Relaxed surfaces of YNi3ZnAl (P-62m)

Miller indices refer to the conventional cell with roughly a = 8.6 Å, c = 4.1 Å. A slab's termination, or an adsorbate's site, needn't be the most stable one. Unless it was free, the lattice is the bulk crystal's, which may come from another functional.

A (20-21) slab (12 Al, 36 Ni, 12 Y and 12 Zn atoms), relaxed in r2SCAN with the first 29 atoms held:
72
Lattice="8.8441 0 0 4.422 10.8988 0 0 0 25.8324" pbc="T T F"
Y 8.844 0.549 10.917
Zn 3.041 0.435 11.032
Al 5.81 0.444 11.023
Ni 2.213 2.822 11.374
Ni 6.635 2.828 11.368
Ni 4.418 8.274 11.371
Y 8.844 8.274 11.371
Zn 7.463 5.215 11.71
Al 10.232 5.206 11.719
Y 4.422 5.101 11.825
Ni 4.433 2.09 12.115
Ni 6.428 7.303 12.355
Ni 11.25 7.29 12.368
Al 6.068 9.653 12.733
Zn 11.606 9.653 12.733
Ni 2.006 1.105 13.112
Ni 6.827 1.118 13.099
Ni 8.855 6.318 13.352
Y 8.844 3.307 13.642
Al 5.81 3.202 13.748
Zn 3.041 3.194 13.756
Y 4.422 0.134 14.096
Ni 8.84 0.134 14.096
Ni 6.635 5.586 14.093
Ni 11.057 5.58 14.098
Zn 7.463 7.973 14.435
Al 10.232 7.964 14.444
Y 4.422 7.859 14.55
Ni 4.433 4.848 14.84
Ni 11.333 6.497 7.829
Ni 6.31 6.417 7.876
Ni 8.846 0.675 8.168
Al 10.184 8.558 8.25
Zn 7.521 8.481 8.272
Y 4.42 8.728 8.34
Y 8.843 5.54 8.557
Ni 2.151 0.097 8.808
Ni 6.692 0.058 8.794
Al 1.394 2.441 8.936
Zn 7.422 2.416 8.929
Ni 4.403 5.537 8.954
Y 4.434 2.507 9.205
Ni 8.84 10.211 9.372
Ni 2.361 4.512 9.551
Ni 6.456 4.525 9.586
Al 6.139 6.894 10.074
Zn 11.509 6.885 10.074
Ni 6.438 9.235 10.371
Ni 11.245 9.238 10.379
Ni 8.843 3.589 10.543
Ni 6.44 10.072 15.096
Ni 11.238 10.066 15.088
Al 1.707 1.515 15.41
Zn 7.099 1.508 15.395
Ni 2.067 3.889 15.849
Ni 6.75 3.889 15.881
Ni 8.851 9.064 16.084
Y 8.844 6.049 16.245
Ni 8.83 2.825 16.62
Zn 2.998 5.953 16.626
Al 5.802 5.951 16.57
Ni 6.57 8.301 16.654
Ni 11.134 8.337 16.666
Y 4.415 2.845 16.972
Y 4.424 10.568 17.156
Zn 7.537 10.71 17.219
Al 10.176 10.674 17.237
Ni 4.427 7.725 17.306
Ni 1.972 1.826 17.667
Ni 6.876 1.823 17.67
Al 10.23 4.047 18.133
Zn 7.476 4.132 18.151

A (0001) slab (9 Al, 27 Ni, 9 Y and 9 Zn atoms), relaxed in r2SCAN with the first 18 atoms held:
54
Lattice="8.8441 0 0 -4.422 7.6592 0 0 0 24.9922" pbc="T T F"
Y 0 0 11.527
Ni 4.418 0 11.527
Ni 2.405 1.401 11.527
Ni 6.428 1.383 11.527
Ni 0.011 2.784 11.527
Ni -2.209 3.826 11.527
Ni 2.213 3.833 11.527
Ni 4.433 4.876 11.527
Ni -2.017 6.258 11.527
Ni 2.006 6.277 11.527
Zn 2.762 0 13.465
Al 6.068 0 13.465
Zn -1.381 2.392 13.465
Al 1.388 2.404 13.465
Y 4.422 2.553 13.465
Y 0 5.106 13.465
Al -3.034 5.255 13.465
Zn 3.041 5.267 13.465
Y 0 0 7.67
Ni 2.384 1.413 7.689
Ni 6.428 1.358 7.689
Ni 0.032 2.771 7.689
Ni 4.454 4.888 7.689
Ni -2.038 6.246 7.689
Ni 2.006 6.302 7.689
Ni 4.412 0 7.901
Ni -2.206 3.821 7.901
Ni 2.216 3.838 7.901
Y 4.422 2.553 9.469
Y 0 5.106 9.469
Zn 2.687 0 9.592
Al 6.12 0 9.6
Zn -1.343 2.327 9.592
Al 1.362 2.36 9.6
Al -3.06 5.3 9.6
Zn 3.079 5.333 9.592
Ni 4.418 0 15.381
Ni 2.368 1.374 15.407
Ni 6.47 1.364 15.407
Ni 0.006 2.738 15.407
Ni -2.209 3.826 15.381
Ni 2.213 3.833 15.381
Ni 4.428 4.921 15.407
Ni -2.054 6.285 15.407
Ni 2.048 6.295 15.407
Y 0 0 15.691
Y 4.422 2.553 16.959
Y 0 5.106 16.959
Zn 2.783 0 17.382
Al 6.049 0 17.367
Zn -1.391 2.41 17.382
Al 1.397 2.42 17.367
Al -3.025 5.239 17.367
Zn 3.031 5.249 17.382
